Relaxed structures from a DFT study of the etch step (*O)2SiCl2 + HF(g) → (*O)SiCl2F + *OH (HF breaking the Si-O back bond) on α-quartz SiO2(0001) with 9.7 geminal silanols per nm²

They can include metastable forms, forms that only their symmetry keeps from distorting, and reference structures, such as a clean host or a free molecule. Many lattices were held, and may come from another functional. Learned potentials proposed many of the starting structures, and made any amorphous part.

A slab (2 Cl, 1 F, 27 H, 82 O and 35 Si atoms), relaxed in r2SCAN+rVV10 with the first 56 atoms held:
147
Lattice="12.8783 0 0 -6.4392 11.153 0 0 0 25" pbc="T T F"
O 4.898 0.035 6
H 0.004 0.703 6.009
O 0.299 1.628 6
H 8.283 2.296 6.009
O 8.578 3.222 6
H 3.683 3.89 6.009
O 3.978 4.815 6
H -0.916 5.483 6.009
O -0.621 6.408 6
H 7.363 7.076 6.009
O 7.658 8.001 6
H 2.764 8.669 6.009
O 3.058 9.595 6
H -1.836 10.263 6.009
H 6.634 0.006 6.192
H 2.035 1.599 6.192
H 10.314 3.192 6.192
H 5.714 4.786 6.192
H 1.115 6.379 6.192
H -3.484 7.972 6.192
H 4.794 9.565 6.192
O 7.541 0.274 6.441
O 2.942 1.867 6.441
O -1.658 3.46 6.441
O 6.621 5.054 6.441
O 2.022 6.647 6.441
O -2.578 8.24 6.441
O 5.701 9.833 6.441
Si 4.106 0.968 7.098
Si -0.493 2.562 7.098
Si 7.786 4.155 7.098
Si 3.186 5.748 7.098
Si -1.413 7.342 7.098
Si 6.866 8.935 7.098
Si 2.267 10.528 7.098
O 9.677 0.514 7.697
O 5.077 2.107 7.697
O 0.478 3.7 7.697
O 8.757 5.293 7.697
O 4.157 6.887 7.697
O -0.442 8.48 7.697
O -5.042 10.073 7.697
O -0.869 1.538 8.291
O 7.41 3.131 8.291
O 2.81 4.724 8.291
O -1.789 6.317 8.291
O 6.49 7.911 8.291
O 1.891 9.504 8.291
O -2.709 11.097 8.291
Si 10.744 0.739 8.89
Si 6.144 2.333 8.89
Si 1.545 3.926 8.89
Si -3.054 5.519 8.89
Si 5.224 7.113 8.89
Si 0.625 8.706 8.89
Si -3.974 10.299 8.89
O 6.601 0.909 9.492
O 2.052 2.526 9.519
O 10.307 4.105 9.491
O 5.711 5.695 9.476
O 1.085 7.288 9.496
O -3.474 8.889 9.482
O 4.79 10.466 9.466
O 10.056 1.568 10.089
O 5.473 3.167 10.099
O 0.858 4.767 10.092
O 9.144 6.381 10.093
O 4.493 7.929 10.07
O -0.065 9.538 10.095
O -4.649 11.142 10.088
Si 1.752 1.472 10.713
Si 10.013 3.061 10.69
Si 5.435 4.666 10.688
Si 0.83 6.256 10.713
Si -3.744 7.878 10.715
Si 4.443 9.427 10.656
Si -0.128 11.029 10.7
O 2.964 9.688 11.249
O 0.274 1.699 11.32
O 8.542 3.272 11.319
O 4.854 0.077 11.374
O 3.977 4.861 11.353
O -0.594 6.461 11.446
O 7.714 8.193 11.417
O -1.744 3.278 11.834
O 6.573 4.923 11.807
O 1.991 6.497 11.816
O -2.586 8.095 11.822
O 5.512 9.601 11.837
O 7.418 0.117 11.855
O 2.85 1.663 11.898
Si 7.876 4.224 12.445
Si 2.324 10.594 12.425
Si 4.175 0.993 12.517
Si -0.432 2.593 12.466
Si 3.286 5.801 12.47
Si -1.333 7.395 12.546
Si 6.88 9.061 12.5
O 9.818 0.553 12.918
O 8.984 5.286 12.934
O 5.234 2.103 13.022
O 0.637 3.69 12.976
O 4.36 6.875 12.992
O -5.13 10.343 12.981
O -0.284 8.492 13.108
H -5.647 10.923 13.56
O -0.82 1.669 13.737
O 7.435 3.381 13.749
O 1.975 9.691 13.721
O 3.832 0.106 13.839
O 2.824 4.942 13.764
O -1.828 6.565 13.841
O 6.513 8.154 13.784
Si 10.766 0.806 14.219
Si 6.211 2.471 14.268
Si 1.544 4.096 14.251
Si -2.986 5.508 14.269
Si 5.296 7.221 14.277
Si 0.764 8.803 14.302
O -2.069 4.253 14.76
O 6.063 5.963 14.944
O 4.999 10.651 14.851
O 7.003 1.236 14.951
O 2.256 2.854 15.028
O 1.467 7.519 14.984
H 10.394 3.427 15.089
H 1.032 6.648 15.132
H 4.576 9.807 15.1
H 6.619 0.383 15.234
H -0.355 4.793 15.166
O 0.605 4.994 15.241
H 5.652 5.103 15.166
Si -3.253 10.867 15.235
H 8.942 1.59 15.253
O 9.908 1.728 15.264
O 5.325 3.374 15.31
H 7.988 6.084 15.306
H 3.401 7.824 15.302
O 4.349 8.048 15.326
F 1.699 0.253 15.418
H 4.375 3.181 15.351
O 0.039 9.762 15.422
H 1.698 2.209 15.478
O 8.943 5.998 15.475
Cl -3.284 8.887 15.532
H -0.59 9.358 16.029
Cl 4.2 0.588 16.766
